Relaxed structures from a DFT study of Na on Cd's site at the I2 stacking fault on (0001) in CdS (P63mc)

They can include metastable forms and reference structures, such as a clean host or a free molecule. Learned potentials proposed many of the starting structures, and made any amorphous part.

A guest at one site (Cd95NaS96, charge -1), relaxed in r2SCAN:
192
Lattice="12.4917 -7.2121 0 0 14.4242 0 -2.082 -1.202 27.0713" pbc="T T T"
Cd 0 0 -0.002
S 6.245 -3.604 2.539
S 10.412 -3.606 2.538
S -0.001 -0.001 2.543
S 4.165 0 2.535
S 8.328 0 2.538
S 2.082 3.607 2.536
S 6.247 3.606 2.534
S 10.408 3.607 2.534
S 0.001 7.211 2.539
S 4.164 7.213 2.539
S 8.327 7.21 2.534
S 2.083 10.82 2.538
Cd 10.406 -6.01 3.379
Cd 4.164 -2.402 3.383
Cd 8.329 -2.406 3.379
Cd 2.084 1.203 3.378
Cd 6.245 1.203 3.378
Cd 10.411 1.203 3.377
Cd 0.001 4.807 3.383
Cd 4.165 4.807 3.378
Cd 8.327 4.807 3.381
Cd 2.081 8.416 3.379
Cd 6.248 8.415 3.377
Cd -0.002 12.017 3.379
S 10.402 -6.008 5.919
S 4.164 -2.403 5.923
S 8.33 -2.411 5.919
S 2.082 1.202 5.918
S 6.247 1.202 5.918
S 10.417 1.204 5.918
S 0.001 4.808 5.923
S 4.164 4.809 5.918
S 8.327 4.808 5.922
S 2.077 8.419 5.919
S 6.251 8.419 5.918
S -0.002 12.013 5.919
Cd 6.245 -3.603 6.775
Cd 10.413 -3.607 6.776
Cd -0.005 -0.003 6.75
Cd 4.164 0.002 6.774
Cd 8.333 -0.003 6.751
Cd 2.084 3.605 6.774
Cd 6.245 3.605 6.774
Cd 10.406 3.605 6.776
Cd 0.002 7.21 6.775
Cd 4.164 7.218 6.751
Cd 8.325 7.21 6.776
Cd 2.083 10.821 6.776
S 6.246 -3.596 9.314
S 10.419 -3.611 9.315
S -0.018 -0.011 9.282
S 4.164 0.01 9.305
S 8.347 -0.011 9.283
S 2.09 3.601 9.305
S 6.238 3.601 9.305
S 10.401 3.601 9.315
S 0.009 7.208 9.314
S 4.164 7.234 9.283
S 8.319 7.207 9.315
S 2.082 10.828 9.315
Cd 10.408 -6.02 10.154
Cd 4.164 -2.384 10.164
Cd 8.337 -2.401 10.154
Cd 2.062 1.191 10.168
Cd 6.266 1.191 10.168
Cd 10.411 1.193 10.155
Cd 0.017 4.798 10.164
Cd 4.164 4.831 10.168
Cd 8.311 4.798 10.164
Cd 2.089 8.42 10.154
Cd 6.239 8.42 10.155
Cd -0.009 12.024 10.154
S 10.387 -6.018 12.696
S 4.164 -2.4 12.706
S 8.346 -2.42 12.696
S 2.001 1.155 12.662
S 6.327 1.155 12.662
S 10.433 1.195 12.697
S 0.003 4.806 12.707
S 8.325 4.806 12.707
S 4.164 4.901 12.662
S 2.077 8.438 12.696
S 6.251 8.438 12.697
S -0.018 12.004 12.696
Cd 8.328 -4.808 13.54
Cd 2.063 -1.186 13.513
Cd 6.264 -1.186 13.513
Cd 10.416 -1.206 13.529
Cd 0.005 2.38 13.513
Cd 8.323 2.38 13.514
Cd 2.105 6.018 13.513
Cd 6.223 6.018 13.513
Cd 10.404 6.007 13.529
Cd 0 9.616 13.539
Cd 4.164 9.623 13.529
Na 4.164 2.404 13.556
S 8.328 -4.808 16.093
S 2.089 -1.21 16.081
S 6.239 -1.21 16.081
S 10.4 -1.197 16.087
S -0.003 2.414 16.081
S 8.331 2.414 16.082
S 2.072 6.007 16.081
S 6.256 6.007 16.081
S 10.419 6.015 16.087
S 0 9.616 16.093
S 4.164 9.605 16.087
S 4.164 2.404 16.216
Cd 6.242 -3.604 16.91
Cd 10.414 -3.604 16.91
Cd 0.018 0.01 16.901
Cd 4.164 0.015 16.931
Cd 8.309 0.01 16.901
Cd 2.095 3.598 16.931
Cd 6.233 3.599 16.932
Cd 10.406 3.608 16.91
Cd 0 7.207 16.91
Cd 4.164 7.191 16.901
Cd 8.328 7.207 16.91
Cd 2.086 10.82 16.91
S 6.246 -3.609 19.47
S 10.407 -3.605 19.47
S 0.001 0.001 19.465
S 4.164 -0.021 19.499
S 8.327 0 19.465
S 2.064 3.616 19.499
S 6.264 3.616 19.499
S 10.412 3.607 19.47
S -0.002 7.214 19.47
S 4.164 7.211 19.465
S 8.33 7.214 19.47
S 2.081 10.815 19.47
Cd 8.328 -4.808 20.292
Cd 2.075 -1.207 20.302
Cd 6.253 -1.207 20.302
Cd 10.407 -1.201 20.289
Cd -0.008 2.4 20.302
Cd 4.164 2.404 20.255
Cd 8.335 2.4 20.302
Cd 2.081 6.018 20.302
Cd 6.247 6.018 20.302
Cd 10.412 6.011 20.289
Cd 0 9.616 20.292
Cd 4.164 9.613 20.289
S 8.328 -4.808 22.849
S 10.41 -1.202 22.847
S 4.163 2.404 22.831
S 10.41 6.01 22.847
S 0 9.616 22.849
S 4.164 9.616 22.847
S 2.078 -1.204 22.858
S 6.25 -1.204 22.857
S -0.004 2.401 22.858
S 8.332 2.401 22.857
S 2.082 6.015 22.857
S 6.246 6.015 22.857
Cd 6.245 -3.609 23.679
Cd 10.408 -3.604 23.678
Cd -0.003 -0.002 23.683
Cd 4.164 0.006 23.667
Cd 8.331 -0.002 23.683
Cd 2.087 3.603 23.667
Cd 6.241 3.603 23.665
Cd 10.412 3.608 23.679
Cd -0.002 7.213 23.679
Cd 4.164 7.215 23.683
Cd 8.331 7.213 23.679
Cd 2.082 10.815 23.678
S 6.246 -3.607 26.231
S 10.409 -3.605 26.229
S -0.001 -0.001 26.234
S 4.164 0.001 26.222
S 8.328 -0.001 26.233
S 2.083 3.606 26.222
S 6.245 3.605 26.22
S 10.411 3.607 26.231
S -0.001 7.212 26.231
S 4.163 7.213 26.233
S 8.329 7.212 26.231
S 2.082 10.817 26.229
Cd 4.164 -4.808 27.065
Cd 8.328 -4.808 27.064
Cd 2.085 -1.202 27.06
Cd 6.243 -1.202 27.063
Cd 0.002 2.406 27.06
Cd 4.164 2.404 27.059
Cd 8.325 2.406 27.059
Cd -2.082 6.009 27.066
Cd 2.081 6.008 27.063
Cd 6.246 6.007 27.059
Cd 0 9.616 27.064

A guest at one site (Cd95NaS96, charge -1), relaxed in r2SCAN:
192
Lattice="12.4917 -7.2121 0 0 14.4242 0 -2.082 -1.202 27.0713" pbc="T T T"
Cd 0.003 0.002 0
Cd 4.162 0.001 -0.002
Cd 2.082 3.604 -0.002
S 6.25 -3.607 2.538
S 10.407 -3.604 2.532
S 0.003 0.002 2.54
S 4.162 0.001 2.538
S 8.33 -0.003 2.538
S 2.082 3.603 2.538
S 6.25 3.608 2.531
S 10.407 3.605 2.538
S 0.002 7.215 2.538
S 4.163 7.215 2.538
S 8.326 7.209 2.538
S 2.083 10.814 2.532
Cd 10.409 -6.008 3.378
Cd 4.164 -2.406 3.378
Cd 8.329 -2.404 3.393
Cd 2.083 1.202 3.41
Cd 6.247 1.204 3.378
Cd 10.41 1.202 3.387
Cd -0.001 4.808 3.378
Cd 4.167 4.808 3.378
Cd 8.327 4.807 3.393
Cd 2.082 8.415 3.393
Cd 6.246 8.414 3.387
Cd 0.001 12.018 3.378
S 10.403 -6.002 5.911
S 4.162 -2.415 5.911
S 8.326 -2.403 5.932
S 2.082 1.202 5.938
S 6.254 1.21 5.911
S 10.41 1.202 5.925
S -0.01 4.81 5.911
S 4.175 4.81 5.911
S 8.331 4.809 5.932
S 2.082 8.411 5.932
S 6.246 8.414 5.925
S 0.004 12.009 5.911
Cd 6.239 -3.604 6.774
Cd 10.412 -3.607 6.78
Cd -0.014 -0.008 6.786
Cd 4.178 -0.008 6.786
Cd 8.323 0.005 6.774
Cd 2.083 3.621 6.786
Cd 6.245 3.605 6.781
Cd 10.418 3.608 6.774
Cd -0.002 7.205 6.774
Cd 4.167 7.204 6.774
Cd 8.334 7.217 6.774
Cd 2.083 10.82 6.78
S 6.262 -3.624 9.315
S 10.412 -3.607 9.322
S -0.089 -0.052 9.279
S 4.254 -0.052 9.279
S 8.352 -0.004 9.315
S 6.246 3.605 9.322
S 10.395 3.587 9.315
S 2.083 3.71 9.279
S -0.008 7.234 9.315
S 4.173 7.234 9.315
S 8.305 7.208 9.315
S 2.083 10.819 9.321
Cd 10.413 -6.031 10.13
Cd 4.18 -2.391 10.131
Cd 8.331 -2.406 10.138
Na 2.083 1.202 10.138
Cd 6.243 1.181 10.131
Cd 0.02 4.816 10.131
Cd 4.145 4.816 10.131
Cd 8.326 4.806 10.139
Cd 2.083 8.417 10.138
Cd -0.016 12.033 10.131
Cd 10.41 1.201 10.159
Cd 6.247 8.414 10.159
S 10.408 -5.998 12.697
S 4.155 -2.412 12.698
S 8.318 -2.398 12.697
S 6.249 1.214 12.698
S 10.41 1.202 12.711
S -0.011 4.804 12.698
S 4.176 4.804 12.698
S 8.339 4.814 12.697
S 2.083 8.401 12.697
S 6.246 8.414 12.711
S 0.01 12.012 12.698
S 2.083 1.202 12.804
Cd 8.332 -4.803 13.523
Cd 2.082 -1.179 13.542
Cd 6.228 -1.191 13.511
Cd 10.407 -1.208 13.523
Cd 0.021 2.392 13.542
Cd 4.144 2.393 13.543
Cd 8.324 2.409 13.523
Cd 2.082 5.988 13.511
Cd 6.249 6.004 13.523
Cd 10.429 6.021 13.511
Cd 0.007 9.617 13.523
Cd 4.158 9.617 13.523
S 8.322 -4.802 16.084
S 2.082 -1.222 16.112
S 6.24 -1.199 16.076
S 10.402 -1.2 16.084
S -0.017 2.414 16.112
S 4.182 2.414 16.112
S 8.335 2.41 16.084
S 2.082 6.003 16.076
S 6.255 6.012 16.084
S 10.416 6.013 16.076
S 0.003 9.607 16.084
S 4.162 9.608 16.084
Cd 6.238 -3.601 16.906
Cd 10.397 -3.599 16.925
Cd 0.008 0.004 16.909
Cd 4.157 0.004 16.909
Cd 8.32 0.005 16.905
Cd 2.082 3.598 16.909
Cd 6.26 3.613 16.925
Cd 10.419 3.611 16.906
Cd 0 7.202 16.906
Cd 4.164 7.202 16.905
Cd 8.337 7.217 16.905
Cd 2.082 10.803 16.924
S 6.244 -3.605 19.464
S 10.404 -3.603 19.479
S -0.001 0 19.47
S 4.165 0 19.469
S 8.326 0.001 19.463
S 2.082 3.607 19.469
S 6.251 3.609 19.479
S 10.413 3.607 19.463
S 0 7.21 19.464
S 4.165 7.21 19.463
S 8.33 7.214 19.463
S 2.082 10.812 19.478
Cd 8.323 -4.809 20.297
Cd 2.082 -1.203 20.291
Cd 6.246 -1.202 20.294
Cd 10.408 -1.197 20.296
Cd 0 2.405 20.291
Cd 4.164 2.404 20.292
Cd 8.334 2.404 20.295
Cd 2.082 6.009 20.294
Cd 6.248 6.015 20.295
Cd 10.41 6.01 20.295
Cd -0.003 9.612 20.297
Cd 4.167 9.612 20.295
S 8.327 -4.809 22.848
S 2.082 -1.202 22.845
S 6.247 -1.202 22.845
S 10.409 -1.201 22.847
S 0 2.404 22.845
S 4.164 2.404 22.845
S 8.33 2.403 22.846
S 2.083 6.011 22.845
S 6.247 6.012 22.846
S 10.409 6.01 22.846
S -0.001 9.616 22.848
S 4.165 9.615 22.847
Cd 6.245 -3.605 23.679
Cd 10.41 -3.606 23.679
Cd 0.001 0 23.677
Cd 4.164 0 23.679
Cd 8.328 0 23.682
Cd 2.082 3.606 23.679
Cd 6.247 3.606 23.675
Cd 10.41 3.607 23.683
Cd 0.001 7.211 23.679
Cd 4.164 7.212 23.682
Cd 8.329 7.212 23.683
Cd 2.083 10.818 23.679
S 6.245 -3.605 26.225
S 10.411 -3.606 26.226
S 0 0 26.223
S 4.164 -0.001 26.226
S 8.328 0 26.228
S 2.081 3.606 26.226
S 6.247 3.607 26.221
S 10.409 3.607 26.229
S 0 7.211 26.225
S 4.164 7.212 26.228
S 8.328 7.211 26.229
S 2.083 10.819 26.226
Cd 4.165 -4.808 27.068
Cd 8.327 -4.807 27.063
Cd 6.246 -1.202 27.068
Cd 4.166 2.405 27.062
Cd 8.326 2.404 27.068
Cd -2.081 6.01 27.068
Cd 2.082 6.01 27.068
Cd 6.246 6.008 27.068
Cd 0.001 9.615 27.063

A guest at one site (Cd95NaS96, charge -1), relaxed in r2SCAN:
192
Lattice="12.4917 -7.2121 0 0 14.4242 0 -2.082 -1.202 27.0713" pbc="T T T"
S 6.248 -3.607 2.544
S 10.41 -3.605 2.546
S 0.001 0.001 2.532
S 4.164 0 2.533
S 8.329 -0.001 2.541
S 2.082 3.606 2.533
S 6.246 3.606 2.546
S 10.408 3.606 2.543
S 0.001 7.214 2.544
S 4.164 7.213 2.541
S 8.327 7.211 2.543
S 2.083 10.817 2.545
Cd 10.412 -6.012 3.37
Cd 4.166 -2.401 3.374
Cd 8.328 -2.403 3.379
Cd 2.082 1.202 3.369
Cd 6.245 1.199 3.372
Cd 10.409 1.202 3.377
Cd 0.003 4.808 3.374
Cd 4.161 4.808 3.372
Cd 8.328 4.808 3.381
Cd 2.083 8.414 3.379
Cd 6.245 8.413 3.377
Cd 0 12.023 3.37
S 10.41 -6.011 5.917
S 4.166 -2.405 5.921
S 8.328 -2.401 5.925
S 2.082 1.202 5.916
S 6.247 1.199 5.919
S 10.407 1.201 5.923
S 0.001 4.81 5.921
S 4.162 4.81 5.919
S 8.326 4.807 5.926
S 2.085 8.413 5.924
S 6.244 8.412 5.923
S 0 12.02 5.917
Cd 6.248 -3.608 6.762
Cd 10.41 -3.607 6.76
Cd 0.001 0 6.76
Cd 4.163 0.001 6.76
Cd 8.327 0.001 6.774
Cd 2.083 3.605 6.76
Cd 6.241 3.603 6.759
Cd 10.412 3.606 6.762
Cd 0 7.215 6.761
Cd 4.164 7.21 6.773
Cd 8.329 7.213 6.762
Cd 2.081 10.819 6.76
S 6.256 -3.613 9.302
S 10.411 -3.607 9.301
S 0 0 9.299
S 4.163 0 9.301
S 8.328 0 9.316
S 2.081 3.605 9.301
S 6.235 3.599 9.301
S 10.41 3.607 9.302
S 0 7.224 9.302
S 4.164 7.211 9.316
S 8.329 7.212 9.302
S 2.082 10.819 9.3
Cd 4.171 -2.408 10.134
Cd 0 4.816 10.134
Cd 8.32 4.803 10.133
Cd 10.412 -6.011 10.155
Cd 8.333 -2.407 10.159
Cd 2.08 1.201 10.154
Cd 6.24 1.199 10.159
Cd 10.41 1.208 10.159
Cd 4.159 4.804 10.159
Cd 2.082 8.42 10.158
Cd 6.251 8.411 10.159
Cd 0.001 12.022 10.154
S 10.418 -6.015 12.686
S 4.183 -2.415 12.666
S 8.338 -2.411 12.699
S 2.074 1.197 12.686
S 6.236 1.196 12.699
S 10.41 1.213 12.699
S 0 4.83 12.665
S 4.154 4.801 12.699
S 8.309 4.796 12.665
S 2.082 8.425 12.699
S 6.256 8.408 12.699
S 0 12.029 12.686
Cd 6.248 -1.213 13.541
Cd 10.417 -1.195 13.54
Cd 8.318 2.407 13.54
Cd 2.074 6.017 13.54
Cd 6.244 5.999 13.54
Cd 4.174 9.619 13.541
Cd 8.346 -4.819 13.554
Cd 2.101 -1.214 13.552
Cd 0.001 2.426 13.552
Cd 4.145 2.393 13.554
Cd 10.39 5.999 13.552
Cd 0 9.637 13.554
S 2.161 -1.248 16.046
S 0 2.497 16.045
S 10.331 5.963 16.045
S 8.335 -4.813 16.097
S 6.27 -1.212 16.083
S 10.406 -1.177 16.083
S 4.158 2.399 16.097
S 8.308 2.387 16.083
S 2.087 6.035 16.082
S 6.222 6 16.082
S 0.001 9.623 16.096
S 4.184 9.6 16.083
Cd 6.255 -3.612 16.918
Cd 10.437 -3.596 16.901
Na 0 0.001 16.942
Cd 4.16 -0.03 16.901
Cd 8.328 -0.001 16.928
Cd 2.056 3.617 16.901
Cd 6.238 3.601 16.918
Cd 10.388 3.623 16.9
Cd 0.001 7.221 16.917
Cd 4.165 7.212 16.928
Cd 8.333 7.182 16.9
Cd 2.105 10.836 16.901
S 6.252 -3.609 19.475
S 10.416 -3.6 19.467
S 4.168 -0.007 19.468
S 8.329 0 19.48
S 2.079 3.612 19.468
S 6.243 3.604 19.474
S 10.404 3.607 19.467
S 0.001 7.217 19.474
S 4.165 7.212 19.48
S 8.326 7.205 19.467
S 2.091 10.819 19.468
S 0.001 0 19.601
Cd 8.343 -4.816 20.281
Cd 2.071 -1.195 20.311
Cd 6.242 -1.202 20.295
Cd 10.413 -1.206 20.294
Cd 0.002 2.39 20.311
Cd 4.153 2.397 20.281
Cd 8.332 2.408 20.294
Cd 2.081 6.006 20.294
Cd 6.252 6.01 20.294
Cd 10.423 6.017 20.311
Cd 0.001 9.631 20.281
Cd 4.163 9.62 20.294
S 8.33 -4.808 22.846
S 4.164 2.404 22.846
S 0.001 9.617 22.846
S 2.101 -1.212 22.88
S 6.25 -1.203 22.854
S 10.41 -1.199 22.853
S 0.001 2.425 22.88
S 8.327 2.402 22.854
S 2.084 6.013 22.854
S 6.244 6.01 22.854
S 10.393 6 22.88
S 4.167 9.615 22.854
Cd 0.001 0 23.637
Cd 6.25 -3.608 23.672
Cd 10.404 -3.602 23.684
Cd 4.171 0.004 23.684
Cd 8.329 0 23.676
Cd 2.09 3.61 23.684
Cd 6.244 3.605 23.672
Cd 10.411 3.599 23.684
Cd 0.001 7.216 23.672
Cd 4.165 7.213 23.676
Cd 8.322 7.216 23.684
Cd 2.083 10.811 23.684
S 6.246 -3.606 26.23
S 10.406 -3.603 26.24
S 0.001 0.001 26.212
S 4.168 0.003 26.24
S 8.329 0 26.233
S 2.087 3.608 26.24
S 6.247 3.606 26.23
S 10.411 3.601 26.24
S 0 7.212 26.23
S 4.165 7.213 26.233
S 8.324 7.215 26.24
S 2.083 10.814 26.24
Cd -2.076 -1.199 27.048
Cd 2.077 -1.199 27.049
Cd 0.001 2.398 27.049
Cd 4.167 -4.808 27.063
Cd 8.326 -4.806 27.066
Cd 6.248 -1.204 27.061
Cd 4.168 2.406 27.067
Cd 8.326 2.404 27.063
Cd -2.081 6.013 27.063
Cd 2.082 6.013 27.061
Cd 6.245 6.008 27.063
Cd 0.001 9.613 27.066

A guest at one site (Cd95NaS96, charge -1), relaxed in r2SCAN:
192
Lattice="12.4917 -7.2121 0 0 14.4242 0 -2.082 -1.202 27.0713" pbc="T T T"
Cd 0.016 0.009 0.003
Cd 4.149 0.009 0.003
Cd 2.083 3.588 0.003
S 6.249 -3.607 2.55
S 10.411 -3.606 2.542
S 6.246 3.606 2.542
S 10.409 3.605 2.55
S 0.001 7.215 2.55
S 8.326 7.211 2.55
S 2.083 10.819 2.542
S -0.016 -0.009 2.573
S 4.181 -0.01 2.573
S 8.331 -0.001 2.55
S 2.083 3.626 2.573
S 4.165 7.215 2.55
Cd 2.083 1.202 3.333
Cd 10.405 -6.006 3.379
Cd 4.164 -2.41 3.379
Cd 8.331 -2.406 3.369
Cd 6.252 1.206 3.379
Cd 10.411 1.202 3.371
Cd -0.005 4.811 3.379
Cd 4.17 4.811 3.379
Cd 8.326 4.807 3.369
Cd 2.083 8.418 3.369
Cd 6.247 8.414 3.371
Cd 0.001 12.014 3.379
S 10.407 -6.007 5.935
S 4.164 -2.408 5.935
S 8.328 -2.404 5.926
S 2.083 1.202 5.908
S 6.25 1.205 5.935
S 10.411 1.202 5.928
S -0.003 4.81 5.935
S 4.169 4.81 5.935
S 8.329 4.808 5.926
S 2.082 8.414 5.926
S 6.247 8.415 5.928
S 0.001 12.016 5.935
Cd 0.006 0.003 6.744
Cd 4.159 0.003 6.745
Cd 2.083 3.6 6.745
Cd 6.248 -3.606 6.758
Cd 10.408 -3.604 6.761
Cd 8.33 -0.001 6.756
Cd 6.249 3.608 6.762
Cd 10.409 3.606 6.758
Cd 0.001 7.214 6.758
Cd 4.164 7.214 6.756
Cd 8.327 7.211 6.758
Cd 2.083 10.816 6.761
S 6.247 -3.606 9.31
S 10.41 -3.606 9.312
S 0.001 0.001 9.3
S 4.163 0 9.3
S 8.329 -0.001 9.308
S 2.082 3.605 9.3
S 6.247 3.607 9.312
S 10.409 3.606 9.309
S 0.001 7.213 9.31
S 4.164 7.214 9.308
S 8.328 7.211 9.309
S 2.083 10.818 9.312
Cd 10.413 -6.012 10.138
Cd 4.165 -2.401 10.139
Cd 8.329 -2.403 10.143
Cd 2.082 1.202 10.136
Cd 6.245 1.2 10.137
Cd 10.41 1.202 10.141
Cd 0.003 4.807 10.139
Cd 4.161 4.808 10.137
Cd 8.329 4.809 10.145
Cd 2.083 8.414 10.143
Cd 6.246 8.414 10.141
Cd 0 12.024 10.138
S 10.411 -6.011 12.686
S 4.164 -2.403 12.687
S 8.33 -2.403 12.689
S 2.082 1.202 12.684
S 6.246 1.2 12.684
S 10.409 1.203 12.688
S 0.001 4.807 12.687
S 4.162 4.809 12.685
S 8.329 4.809 12.692
S 2.084 8.415 12.689
S 6.246 8.412 12.688
S 0 12.022 12.686
Cd 8.329 -4.808 13.526
Cd 2.081 -1.2 13.532
Cd 6.247 -1.203 13.532
Cd 10.413 -1.201 13.532
Cd 0.001 2.403 13.533
Cd 4.165 2.404 13.525
Cd 8.325 2.403 13.532
Cd 2.081 6.011 13.532
Cd 6.244 6.008 13.532
Cd 10.412 6.011 13.535
Cd 0 9.617 13.527
Cd 4.167 9.618 13.532
S 8.325 -4.807 16.067
S 2.08 -1.201 16.073
S 6.248 -1.205 16.074
S 10.412 -1.199 16.073
S 0.001 2.402 16.073
S 4.167 2.406 16.066
S 8.324 2.403 16.073
S 2.081 6.013 16.074
S 6.243 6.007 16.074
S 10.412 6.011 16.075
S 0 9.613 16.067
S 4.168 9.616 16.073
Cd 6.248 -3.607 16.932
Cd 10.408 -3.606 16.917
Cd 0.001 0 16.946
Cd 4.165 0.002 16.917
Cd 8.328 0 16.926
Cd 2.085 3.606 16.917
Cd 6.244 3.605 16.931
Cd 10.41 3.604 16.918
Cd 0 7.214 16.932
Cd 4.164 7.213 16.926
Cd 8.326 7.214 16.918
Cd 2.081 10.817 16.918
S 6.245 -3.605 19.471
S 10.399 -3.603 19.451
S 0 0 19.473
S 4.172 0.008 19.45
S 8.328 0 19.464
S 2.093 3.609 19.451
S 6.247 3.607 19.47
S 10.413 3.595 19.451
S 0 7.211 19.471
S 4.164 7.212 19.464
S 8.32 7.22 19.451
S 2.079 10.808 19.451
Cd 8.331 -4.81 20.323
Cd 2.094 -1.209 20.324
Cd 6.241 -1.197 20.311
Cd 10.409 -1.209 20.312
Cd 0 2.418 20.324
Cd 4.161 2.402 20.323
Cd 8.334 2.406 20.312
Cd 2.083 6.003 20.312
Cd 6.251 6.015 20.312
Cd 10.397 6.003 20.323
Cd 0 9.619 20.322
Cd 4.158 9.618 20.312
S 2.17 -1.252 22.816
S 0 2.504 22.816
S 10.323 5.96 22.816
S 8.332 -4.81 22.864
S 6.272 -1.208 22.853
S 10.403 -1.177 22.853
S 4.16 2.402 22.864
S 8.31 2.385 22.853
S 2.089 6.035 22.853
S 6.221 6.004 22.853
S 0 9.621 22.864
S 4.182 9.597 22.853
Cd 6.251 -3.609 23.681
Cd 10.434 -3.595 23.669
Na 0 0 23.69
Cd 4.162 -0.026 23.67
Cd 8.328 0 23.699
Cd 2.059 3.617 23.67
Cd 6.241 3.603 23.681
Cd 10.389 3.621 23.669
Cd 0 7.218 23.681
Cd 4.164 7.212 23.699
Cd 8.331 7.186 23.669
Cd 2.103 10.833 23.67
S 6.25 -3.608 26.239
S 10.414 -3.601 26.236
S 4.168 -0.006 26.236
S 2.079 3.612 26.236
S 6.243 3.604 26.239
S 10.404 3.607 26.235
S 0.001 7.216 26.239
S 8.325 7.206 26.235
S 2.089 10.819 26.235
S 8.328 0 26.251
S 4.164 7.212 26.251
S 0.001 0 26.354
Cd 8.34 -4.815 27.048
Cd 4.153 2.398 27.048
Cd 0 9.629 27.048
Cd 4.162 -4.803 27.062
Cd 6.241 -1.203 27.062
Cd 8.331 2.409 27.062
Cd -2.078 6.006 27.062
Cd 2.079 6.006 27.062
Cd 6.252 6.009 27.062
